Relaxed structures from a DFT study of Pt on Cu's site at the 1/2⟨110⟩ edge dislocation in Cu (Fm-3m)

They can include metastable forms and reference structures, such as a clean host or a free molecule. Learned potentials proposed many of the starting structures, and made any amorphous part.

The defect in the dipole's cell (Cu743Pt), relaxed in PBEsol with the first 504 atoms held:
744
Lattice="39.2928 0 0 0.0652 24.6673 2.1821 0 0 8.7284" pbc="T T T"
Cu 5.089 1.185 0.643
Cu 7.713 1.241 0.63
Cu 12.999 1.242 0.629
Cu 15.63 1.194 0.639
Cu 10.354 1.254 0.627
Cu 18.799 7.198 0.646
Cu 26.096 0.787 0.714
Cu 28.706 0.751 0.716
Cu 23.487 0.863 0.704
Cu 20.872 0.974 0.684
Cu 2.47 1.083 0.664
Cu 18.251 1.096 0.66
Cu 4.413 7.314 0.707
Cu 16.393 7.328 0.745
Cu 6.801 7.376 0.841
Cu 14.007 7.36 0.882
Cu 9.194 7.347 0.952
Cu 11.606 7.337 0.968
Cu 11.69 3.262 1.247
Cu 1.09 3.043 1.344
Cu 19.637 3.057 1.338
Cu 3.714 3.163 1.313
Cu 6.355 3.248 1.277
Cu 14.358 3.248 1.267
Cu 17.007 3.177 1.303
Cu 9.016 3.266 1.251
Cu 25.071 9.005 1.345
Cu 27.552 8.967 1.328
Cu 27.433 2.8 1.384
Cu 30.016 2.782 1.385
Cu 32.599 2.797 1.386
Cu 35.184 2.846 1.381
Cu 22.25 2.94 1.364
Cu 24.846 2.852 1.379
Cu 37.776 2.931 1.367
Cu 22.6 9.085 1.366
Cu 20.147 9.207 1.397
Cu 3.089 9.328 1.43
Cu 17.708 9.346 1.448
Cu 22.742 15.31 1.433
Cu 5.526 9.432 1.498
Cu 15.269 9.433 1.52
Cu 20.303 15.45 1.482
Cu 15.375 15.643 1.532
Cu 17.848 15.568 1.511
Cu 7.921 15.679 1.546
Cu 12.893 15.679 1.548
Cu 10.399 9.442 1.607
Cu 12.832 9.444 1.587
Cu 7.966 9.455 1.571
Cu 10.407 15.689 1.554
Cu 10.356 5.27 1.825
Cu 13.034 5.269 1.841
Cu 4.961 5.233 1.935
Cu 15.742 5.24 1.909
Cu 7.671 5.276 1.856
Cu 21.044 5.02 2.031
Cu 38.989 5.01 2.039
Cu 2.3 5.124 2.001
Cu 18.425 5.138 1.986
Cu 28.745 4.833 2.072
Cu 31.298 4.831 2.073
Cu 23.625 4.925 2.056
Cu 26.189 4.862 2.068
Cu 33.853 4.858 2.071
Cu 36.414 4.918 2.061
Cu 23.883 11.112 2.106
Cu 26.346 11.054 2.075
Cu 21.429 11.22 2.137
Cu 24.061 17.325 2.143
Cu 18.982 11.357 2.171
Cu 4.266 11.46 2.203
Cu 6.72 11.522 2.248
Cu 16.533 11.468 2.212
Cu 21.652 17.459 2.234
Cu 24.803 23.457 2.235
Cu 22.181 23.559 2.213
Cu 19.561 23.681 2.189
Cu 3.9 23.779 2.171
Cu 16.947 23.789 2.17
Cu 6.506 23.856 2.16
Cu 9.114 23.892 2.158
Cu 11.727 23.894 2.159
Cu 14.338 23.862 2.16
Cu 9.175 11.532 2.286
Cu 11.625 11.528 2.291
Cu 14.078 11.518 2.26
Cu 19.193 17.585 2.266
Cu 6.636 17.729 2.274
Cu 14.188 17.732 2.275
Cu 16.699 17.677 2.273
Cu 9.154 17.755 2.276
Cu 11.671 17.755 2.277
Cu 3.779 1.138 2.835
Cu 6.399 1.22 2.817
Cu 14.316 1.224 2.814
Cu 16.941 1.15 2.831
Cu 9.031 1.251 2.81
Cu 11.678 1.251 2.809
Cu 24.998 6.94 2.784
Cu 27.512 6.899 2.781
Cu 30.03 6.886 2.78
Cu 32.547 6.896 2.782
Cu 35.064 6.934 2.784
Cu 22.495 7.017 2.787
Cu 37.572 7.008 2.784
Cu 0.765 7.115 2.794
Cu 20.02 7.13 2.805
Cu 3.209 7.248 2.841
Cu 25.143 13.148 2.826
Cu 24.791 0.82 2.893
Cu 27.4 0.765 2.898
Cu 22.18 0.915 2.877
Cu 1.16 1.023 2.858
Cu 19.562 1.036 2.854
Cu 17.591 7.269 2.869
Cu 22.69 13.235 2.871
Cu 20.244 13.369 2.907
Cu 17.794 13.494 2.938
Cu 5.608 7.36 2.953
Cu 15.2 7.36 2.996
Cu 5.47 13.57 2.965
Cu 7.936 13.607 2.993
Cu 10.403 13.612 3.007
Cu 12.869 13.604 2.997
Cu 15.334 13.572 2.97
Cu 20.692 19.578 3.042
Cu 18.099 19.684 3.009
Cu 7.864 19.8 2.985
Cu 10.417 19.815 2.985
Cu 12.971 19.803 2.987
Cu 15.529 19.76 2.993
Cu 12.81 7.347 3.118
Cu 7.995 7.365 3.088
Cu 23.334 19.458 3.099
Cu 10.399 7.336 3.155
Cu 7.683 3.263 3.444
Cu 10.353 3.264 3.428
Cu 13.026 3.259 3.437
Cu 20.946 2.996 3.534
Cu 39.077 2.984 3.539
Cu 2.4 3.104 3.512
Cu 18.324 3.12 3.504
Cu 5.032 3.214 3.477
Cu 15.685 3.222 3.467
Cu 23.833 9.04 3.537
Cu 26.311 8.982 3.518
Cu 28.795 8.958 3.506
Cu 26.14 2.821 3.565
Cu 28.725 2.787 3.567
Cu 31.308 2.786 3.568
Cu 33.891 2.817 3.567
Cu 23.549 2.892 3.555
Cu 36.479 2.884 3.558
Cu 21.371 9.142 3.562
Cu 1.87 9.259 3.587
Cu 18.926 9.278 3.602
Cu 4.307 9.389 3.643
Cu 23.96 15.253 3.582
Cu 21.523 15.38 3.643
Cu 14.05 9.445 3.74
Cu 16.489 9.4 3.664
Cu 6.747 9.452 3.719
Cu 19.077 15.513 3.68
Cu 16.613 15.611 3.704
Cu 6.678 15.664 3.721
Cu 9.164 15.687 3.733
Cu 11.65 15.686 3.735
Cu 14.135 15.665 3.723
Cu 22.108 21.536 3.732
Cu 19.487 21.659 3.703
Cu 6.545 21.821 3.673
Cu 14.296 21.827 3.674
Cu 16.885 21.76 3.683
Cu 9.128 21.856 3.671
Cu 11.711 21.858 3.672
Cu 9.183 9.448 3.778
Cu 11.615 9.441 3.786
Cu 24.745 21.429 3.769
Cu 9.018 5.274 4.016
Cu 11.693 5.269 4.009
Cu 17.093 5.196 4.133
Cu 6.315 5.265 4.074
Cu 14.385 5.262 4.051
Cu 24.909 4.889 4.246
Cu 35.132 4.884 4.25
Cu 22.338 4.968 4.228
Cu 37.699 4.961 4.234
Cu 0.993 5.065 4.204
Cu 19.741 5.077 4.194
Cu 3.622 5.183 4.154
Cu 27.468 4.844 4.253
Cu 30.021 4.828 4.255
Cu 32.575 4.841 4.255
Cu 25.114 11.077 4.273
Cu 22.654 11.16 4.304
Cu 20.205 11.288 4.336
Cu 5.203 23.822 4.347
Cu 15.642 23.831 4.346
Cu 7.809 23.879 4.34
Cu 10.42 23.897 4.341
Cu 13.033 23.882 4.341
Cu 17.758 11.419 4.373
Cu 5.492 11.499 4.407
Cu 15.305 11.501 4.418
Cu 22.862 17.388 4.38
Cu 20.428 17.526 4.438
Cu 26.115 23.425 4.424
Cu 23.492 23.503 4.407
Cu 20.87 23.62 4.383
Cu 18.253 23.739 4.361
Cu 7.948 11.531 4.452
Cu 10.4 11.53 4.475
Cu 12.851 11.526 4.461
Cu 17.949 17.636 4.453
Cu 7.895 17.745 4.457
Cu 12.93 17.747 4.459
Cu 15.445 17.709 4.456
Cu 10.413 17.758 4.459
Cu 20.872 0.974 5.048
Cu 2.47 1.083 5.029
Cu 18.251 1.096 5.024
Cu 5.089 1.185 5.007
Cu 7.713 1.241 4.994
Cu 12.999 1.242 4.993
Cu 15.63 1.194 5.003
Cu 10.354 1.254 4.991
Cu 26.254 6.915 4.964
Cu 28.771 6.889 4.962
Cu 31.288 6.888 4.963
Cu 33.806 6.911 4.966
Cu 23.744 6.974 4.967
Cu 36.32 6.966 4.966
Cu 21.253 7.069 4.975
Cu 38.819 7.058 4.969
Cu 1.993 7.179 4.992
Cu 18.799 7.198 5.011
Cu 23.916 13.183 5.031
Cu 26.096 0.787 5.079
Cu 28.706 0.751 5.08
Cu 23.487 0.863 5.068
Cu 4.413 7.314 5.071
Cu 16.393 7.328 5.109
Cu 21.467 13.3 5.072
Cu 19.02 13.436 5.105
Cu 16.565 13.54 5.136
Cu 6.801 7.376 5.206
Cu 14.007 7.36 5.246
Cu 6.703 13.594 5.162
Cu 9.17 13.612 5.185
Cu 11.636 13.61 5.187
Cu 14.101 13.593 5.167
Cu 22.005 19.517 5.248
Cu 19.391 19.634 5.205
Cu 16.812 19.727 5.182
Cu 6.586 19.781 5.169
Cu 9.141 19.811 5.166
Cu 11.694 19.812 5.167
Cu 14.249 19.785 5.171
Cu 9.194 7.347 5.316
Cu 11.606 7.337 5.332
Cu 24.681 19.411 5.322
Cu 6.355 3.248 5.641
Cu 14.358 3.248 5.632
Cu 9.016 3.266 5.615
Cu 11.69 3.262 5.612
Cu 27.433 2.8 5.749
Cu 35.184 2.846 5.746
Cu 22.25 2.94 5.728
Cu 24.846 2.852 5.743
Cu 37.776 2.931 5.731
Cu 1.09 3.043 5.708
Cu 19.637 3.057 5.702
Cu 3.714 3.163 5.677
Cu 17.007 3.177 5.668
Cu 25.071 9.005 5.709
Cu 27.552 8.967 5.693
Cu 22.6 9.085 5.73
Cu 30.016 2.782 5.75
Cu 32.599 2.797 5.75
Cu 20.147 9.207 5.761
Cu 3.089 9.328 5.794
Cu 17.708 9.346 5.812
Cu 22.742 15.31 5.798
Cu 20.303 15.45 5.846
Cu 5.526 9.432 5.862
Cu 15.269 9.433 5.884
Cu 7.966 9.455 5.936
Cu 15.375 15.643 5.896
Cu 17.848 15.568 5.875
Cu 7.921 15.679 5.91
Cu 10.407 15.689 5.918
Cu 12.893 15.679 5.912
Cu 23.424 21.477 5.933
Cu 20.795 21.598 5.898
Cu 18.184 21.713 5.874
Cu 5.251 21.791 5.859
Cu 7.837 21.843 5.854
Cu 13.003 21.847 5.855
Cu 15.589 21.798 5.86
Cu 10.42 21.861 5.854
Cu 10.399 9.442 5.971
Cu 12.832 9.444 5.951
Cu 7.671 5.276 6.22
Cu 10.356 5.27 6.189
Cu 13.034 5.268 6.205
Cu 18.425 5.138 6.35
Cu 4.961 5.233 6.299
Cu 15.742 5.24 6.273
Cu 28.745 4.833 6.436
Cu 31.298 4.831 6.437
Cu 23.625 4.925 6.421
Cu 26.189 4.862 6.432
Cu 33.853 4.858 6.435
Cu 36.414 4.918 6.425
Cu 21.044 5.02 6.395
Cu 38.989 5.01 6.403
Cu 2.3 5.124 6.365
Cu 26.346 11.054 6.439
Cu 23.883 11.112 6.471
Cu 21.429 11.22 6.501
Cu 18.982 11.357 6.535
Cu 24.061 17.325 6.507
Cu 3.9 23.779 6.536
Cu 16.947 23.789 6.534
Cu 6.506 23.856 6.524
Cu 9.114 23.892 6.523
Cu 11.727 23.894 6.523
Cu 14.338 23.862 6.525
Cu 4.266 11.46 6.567
Cu 6.72 11.522 6.612
Cu 9.175 11.532 6.65
Cu 14.078 11.518 6.624
Cu 16.533 11.468 6.577
Cu 21.652 17.459 6.599
Cu 19.193 17.585 6.631
Cu 6.636 17.729 6.638
Cu 14.188 17.732 6.639
Cu 16.699 17.677 6.637
Cu 9.154 17.755 6.641
Cu 11.671 17.755 6.642
Cu 24.803 23.457 6.599
Cu 22.181 23.559 6.577
Cu 19.561 23.681 6.553
Cu 11.625 11.528 6.655
Cu 24.998 6.94 7.148
Cu 27.512 6.899 7.145
Cu 30.03 6.886 7.144
Cu 32.547 6.896 7.146
Cu 35.064 6.934 7.148
Cu 37.572 7.008 7.148
Cu 22.18 0.915 7.241
Cu 1.16 1.023 7.222
Cu 19.562 1.036 7.218
Cu 3.779 1.138 7.199
Cu 6.399 1.22 7.181
Cu 14.316 1.224 7.178
Cu 16.941 1.15 7.195
Cu 9.031 1.251 7.173
Cu 11.678 1.251 7.173
Cu 22.495 7.017 7.151
Cu 0.765 7.115 7.157
Cu 20.02 7.13 7.168
Cu 3.209 7.248 7.204
Cu 17.591 7.269 7.233
Cu 25.143 13.148 7.19
Cu 22.69 13.235 7.235
Cu 24.791 0.82 7.256
Cu 27.4 0.765 7.262
Cu 5.608 7.36 7.316
Cu 20.244 13.369 7.271
Cu 17.794 13.494 7.303
Cu 5.47 13.57 7.33
Cu 15.334 13.572 7.334
Cu 7.864 19.8 7.349
Cu 10.417 19.815 7.349
Cu 15.2 7.36 7.36
Cu 7.936 13.607 7.357
Cu 10.403 13.612 7.371
Cu 12.869 13.604 7.362
Cu 20.692 19.578 7.406
Cu 18.099 19.684 7.374
Cu 12.971 19.803 7.351
Cu 15.529 19.76 7.357
Cu 10.399 7.336 7.519
Cu 12.809 7.347 7.482
Cu 7.995 7.365 7.452
Cu 23.334 19.458 7.463
Cu 5.032 3.214 7.841
Cu 15.685 3.222 7.83
Cu 7.683 3.263 7.808
Cu 10.353 3.264 7.792
Cu 13.026 3.259 7.801
Cu 26.14 2.821 7.929
Cu 28.725 2.787 7.931
Cu 31.308 2.786 7.932
Cu 33.891 2.817 7.931
Cu 23.549 2.892 7.919
Cu 36.479 2.884 7.921
Cu 20.946 2.996 7.898
Cu 39.077 2.984 7.902
Cu 2.4 3.104 7.875
Cu 18.324 3.12 7.868
Cu 23.833 9.04 7.901
Cu 26.311 8.982 7.882
Cu 28.795 8.958 7.869
Cu 21.371 9.142 7.926
Cu 23.96 15.253 7.947
Cu 1.87 9.259 7.951
Cu 18.926 9.278 7.965
Cu 4.307 9.389 8.007
Cu 16.489 9.4 8.028
Cu 21.523 15.379 8.007
Cu 19.077 15.513 8.045
Cu 6.545 21.821 8.037
Cu 14.296 21.827 8.038
Cu 16.885 21.76 8.048
Cu 9.128 21.856 8.036
Cu 11.711 21.858 8.036
Cu 9.183 9.448 8.142
Cu 14.05 9.445 8.104
Cu 6.747 9.452 8.083
Cu 16.613 15.611 8.069
Cu 6.678 15.664 8.086
Cu 9.164 15.687 8.098
Cu 11.65 15.686 8.099
Cu 14.135 15.665 8.088
Cu 24.745 21.429 8.134
Cu 22.108 21.536 8.097
Cu 19.487 21.659 8.067
Cu 11.615 9.441 8.15
Cu 6.315 5.265 8.438
Cu 9.018 5.274 8.38
Cu 11.693 5.269 8.373
Cu 14.385 5.262 8.414
Cu 3.622 5.183 8.518
Cu 17.093 5.196 8.497
Cu 27.468 4.844 8.616
Cu 30.021 4.828 8.618
Cu 32.575 4.841 8.619
Cu 24.909 4.889 8.609
Cu 35.132 4.884 8.613
Cu 22.338 4.968 8.592
Cu 37.699 4.961 8.597
Cu 0.993 5.065 8.568
Cu 19.741 5.077 8.558
Cu 25.114 11.077 8.637
Cu 22.654 11.16 8.668
Cu 20.205 11.288 8.699
Cu 17.758 11.419 8.737
Cu 22.862 17.388 8.744
Cu 20.87 23.62 8.748
Cu 18.253 23.739 8.725
Cu 5.203 23.822 8.711
Cu 15.642 23.831 8.711
Cu 7.809 23.879 8.705
Cu 10.42 23.897 8.706
Cu 13.033 23.882 8.706
Cu 5.492 11.499 8.771
Cu 7.948 11.531 8.816
Cu 10.4 11.53 8.839
Cu 12.851 11.526 8.825
Cu 15.305 11.501 8.782
Cu 20.428 17.526 8.803
Cu 17.949 17.636 8.818
Cu 7.895 17.745 8.822
Cu 12.93 17.747 8.823
Cu 15.445 17.709 8.821
Cu 10.413 17.758 8.824
Cu 26.115 23.425 8.789
Cu 23.492 23.503 8.771
Cu 26.254 6.915 9.328
Cu 28.771 6.889 9.326
Cu 31.288 6.888 9.327
Cu 33.806 6.911 9.329
Cu 23.744 6.974 9.331
Cu 36.32 6.966 9.33
Cu 21.253 7.069 9.338
Cu 38.819 7.058 9.332
Cu 1.993 7.179 9.356
Cu 23.916 13.183 9.396
Cu 21.467 13.3 9.436
Cu 19.02 13.436 9.47
Cu 16.565 13.54 9.501
Cu 6.703 13.594 9.527
Cu 9.17 13.612 9.549
Cu 14.101 13.593 9.532
Cu 16.812 19.727 9.546
Cu 6.586 19.781 9.534
Cu 9.141 19.811 9.531
Cu 11.694 19.812 9.532
Cu 14.249 19.785 9.536
Cu 11.636 13.61 9.552
Cu 22.005 19.517 9.613
Cu 19.391 19.634 9.57
Cu 24.681 19.411 9.687
Cu 18.184 21.713 10.239
Cu 5.251 21.791 10.224
Cu 7.837 21.843 10.218
Cu 13.003 21.847 10.22
Cu 15.589 21.798 10.224
Cu 10.42 21.861 10.219
Cu 23.424 21.477 10.297
Cu 20.795 21.598 10.263
Cu 31.317 0.75 0.717
Cu 33.926 0.786 0.713
Cu 36.534 0.859 0.704
Cu 39.149 0.967 0.689
Cu 30.037 8.953 1.323
Cu 32.524 8.959 1.331
Cu 35.009 8.995 1.346
Cu 37.484 9.074 1.361
Cu 0.648 9.191 1.386
Cu 25.178 15.215 1.362
Cu 34.919 15.182 1.403
Cu 37.361 15.307 1.449
Cu 0.511 15.44 1.487
Cu 2.966 15.558 1.512
Cu 5.438 15.64 1.531
Cu 28.831 17.307 1.916
Cu 31.235 17.289 1.939
Cu 26.44 17.284 2.003
Cu 28.811 11.033 2.055
Cu 31.277 11.027 2.058
Cu 33.744 11.039 2.082
Cu 36.209 11.098 2.109
Cu 38.664 11.209 2.134
Cu 33.613 17.246 2.102
Cu 1.818 11.341 2.165
Cu 36.048 17.345 2.187
Cu 38.472 17.456 2.243
Cu 27.432 23.404 2.245
Cu 30.078 23.386 2.247
Cu 32.712 23.407 2.243
Cu 35.344 23.463 2.231
Cu 37.976 23.565 2.218
Cu 1.293 23.673 2.194
Cu 1.638 17.576 2.271
Cu 4.129 17.67 2.273
Cu 27.596 13.118 2.783
Cu 30.046 13.111 2.77
Cu 32.499 13.105 2.795
Cu 34.955 13.132 2.84
Cu 30.012 0.746 2.898
Cu 32.623 0.764 2.897
Cu 35.231 0.817 2.891
Cu 37.839 0.907 2.877
Cu 37.406 13.23 2.876
Cu 0.561 13.356 2.908
Cu 3.011 13.483 2.937
Cu 0.16 19.572 3.044
Cu 2.744 19.675 3.011
Cu 5.308 19.754 2.992
Cu 36.834 19.473 3.103
Cu 26.04 19.386 3.182
Cu 28.74 19.376 3.228
Cu 31.42 19.366 3.217
Cu 34.122 19.383 3.171
Cu 31.281 8.955 3.508
Cu 33.767 8.973 3.521
Cu 36.248 9.03 3.535
Cu 26.397 15.201 3.506
Cu 28.83 15.201 3.458
Cu 31.261 15.192 3.47
Cu 33.696 15.176 3.542
Cu 38.714 9.129 3.554
Cu 36.141 15.249 3.602
Cu 38.583 15.371 3.648
Cu 1.737 15.502 3.683
Cu 4.201 15.604 3.704
Cu 38.05 21.539 3.741
Cu 1.365 21.651 3.708
Cu 3.96 21.752 3.685
Cu 27.404 21.386 3.799
Cu 30.08 21.378 3.808
Cu 32.746 21.384 3.791
Cu 35.404 21.432 3.758
Cu 27.634 17.296 4.128
Cu 30.038 17.307 4.092
Cu 27.578 11.04 4.244
Cu 30.043 11.029 4.236
Cu 32.438 17.274 4.183
Cu 32.51 11.033 4.251
Cu 34.977 11.065 4.278
Cu 37.437 11.151 4.302
Cu 0.596 11.271 4.33
Cu 25.251 17.289 4.255
Cu 34.838 17.278 4.293
Cu 3.042 11.405 4.365
Cu 37.254 17.386 4.379
Cu 0.401 17.516 4.441
Cu 28.754 23.393 4.429
Cu 31.399 23.392 4.429
Cu 34.032 23.427 4.417
Cu 36.656 23.499 4.404
Cu 39.28 23.613 4.388
Cu 2.599 23.729 4.365
Cu 2.879 17.626 4.454
Cu 5.382 17.704 4.455
Cu 26.369 13.128 4.984
Cu 28.82 13.114 4.953
Cu 31.271 13.109 4.959
Cu 33.725 13.114 5.001
Cu 36.182 13.174 5.041
Cu 31.317 0.752 5.08
Cu 33.928 0.786 5.077
Cu 36.536 0.859 5.067
Cu 39.146 0.964 5.05
Cu 38.633 13.285 5.073
Cu 1.786 13.421 5.105
Cu 4.24 13.532 5.133
Cu 1.452 19.624 5.208
Cu 4.027 19.718 5.182
Cu 35.476 19.415 5.301
Cu 38.14 19.51 5.252
Cu 27.392 19.378 5.394
Cu 30.075 19.375 5.413
Cu 32.753 19.381 5.375
Cu 30.042 15.199 5.637
Cu 30.037 8.953 5.687
Cu 32.524 8.959 5.694
Cu 35.009 8.995 5.709
Cu 37.484 9.074 5.724
Cu 25.177 15.216 5.726
Cu 27.612 15.198 5.657
Cu 32.475 15.186 5.682
Cu 34.919 15.203 5.749
Cu 0.648 9.19 5.75
Cu 37.368 15.296 5.804
Cu 0.515 15.436 5.849
Cu 2.969 15.557 5.876
Cu 5.439 15.64 5.894
Cu 36.723 21.473 5.93
Cu 0.058 21.59 5.905
Cu 2.662 21.703 5.877
Cu 26.071 21.399 5.968
Cu 28.738 21.383 5.989
Cu 31.412 21.382 5.988
Cu 34.077 21.413 5.951
Cu 28.83 17.307 6.276
Cu 31.233 17.294 6.298
Cu 28.81 11.032 6.418
Cu 31.275 11.025 6.422
Cu 33.744 11.038 6.445
Cu 26.44 17.284 6.367
Cu 33.632 17.286 6.391
Cu 36.21 11.097 6.471
Cu 38.665 11.206 6.498
Cu 1.819 11.339 6.529
Cu 36.071 17.315 6.48
Cu 38.477 17.447 6.598
Cu 1.64 17.573 6.631
Cu 4.129 17.669 6.636
Cu 27.431 23.405 6.609
Cu 30.075 23.391 6.612
Cu 32.717 23.409 6.607
Cu 35.348 23.461 6.594
Cu 37.967 23.552 6.577
Cu 1.292 23.67 6.558
Cu 27.594 13.117 7.147
Cu 30.042 13.106 7.132
Cu 37.842 0.911 7.242
Cu 32.495 13.098 7.157
Cu 34.955 13.126 7.2
Cu 37.409 13.222 7.24
Cu 30.01 0.748 7.263
Cu 32.622 0.765 7.261
Cu 35.231 0.819 7.256
Cu 0.564 13.352 7.272
Cu 3.012 13.482 7.301
Cu 0.153 19.565 7.409
Cu 2.741 19.673 7.375
Cu 5.308 19.754 7.356
Cu 26.039 19.385 7.547
Cu 36.809 19.449 7.459
Cu 34.113 19.451 7.497
Cu 28.734 19.376 7.592
Cu 31.414 19.373 7.587
Cu 28.822 15.198 7.821
Cu 31.247 15.177 7.832
Cu 31.28 8.952 7.872
Cu 33.767 8.971 7.884
Cu 36.248 9.028 7.899
Cu 38.715 9.127 7.918
Cu 26.394 15.2 7.87
Cu 33.682 15.154 7.887
Cu 36.151 15.224 7.958
Cu 38.59 15.362 8.013
Cu 1.741 15.5 8.046
Cu 3.958 21.751 8.049
Cu 4.203 15.604 8.069
Cu 35.412 21.453 8.129
Cu 38.037 21.53 8.096
Cu 1.361 21.648 8.07
Cu 27.402 21.387 8.164
Cu 30.075 21.38 8.174
Cu 32.738 21.396 8.162
Cu 27.624 17.296 8.493
Cu 30.013 17.302 8.456
Cu 32.376 17.255 8.524
Cu 27.578 11.04 8.609
Cu 30.043 11.028 8.6
Cu 32.51 11.027 8.614
Cu 34.978 11.061 8.641
Cu 25.246 17.289 8.621
Cu 37.439 11.146 8.667
Cu 0.595 11.273 8.695
Cu 3.041 11.405 8.729
Pt 34.837 17.324 8.658
Cu 39.276 23.611 8.749
Cu 2.597 23.728 8.728
Cu 37.316 17.379 8.755
Cu 0.421 17.515 8.805
Cu 2.886 17.626 8.819
Cu 5.384 17.704 8.819
Cu 28.752 23.394 8.794
Cu 31.394 23.396 8.794
Cu 34.032 23.43 8.785
Cu 36.662 23.509 8.771
Cu 26.369 13.128 9.349
Cu 28.821 13.113 9.318
Cu 31.271 13.103 9.323
Cu 33.725 13.104 9.363
Cu 36.183 13.167 9.406
Cu 38.629 13.29 9.44
Cu 1.784 13.423 9.47
Cu 4.239 13.532 9.497
Cu 4.028 19.718 9.546
Cu 38.149 19.521 9.614
Cu 1.456 19.626 9.572
Cu 32.784 19.35 9.739
Cu 35.508 19.494 9.704
Cu 27.394 19.377 9.76
Cu 30.078 19.37 9.775
Cu 27.614 15.199 10.022
Cu 30.043 15.198 10.002
Cu 32.474 15.172 10.044
Cu 2.663 21.704 10.241
Cu 26.071 21.399 10.333
Cu 31.42 21.368 10.347
Cu 34.068 21.41 10.329
Cu 36.744 21.506 10.306
Cu 0.062 21.596 10.267
Cu 28.741 21.38 10.353
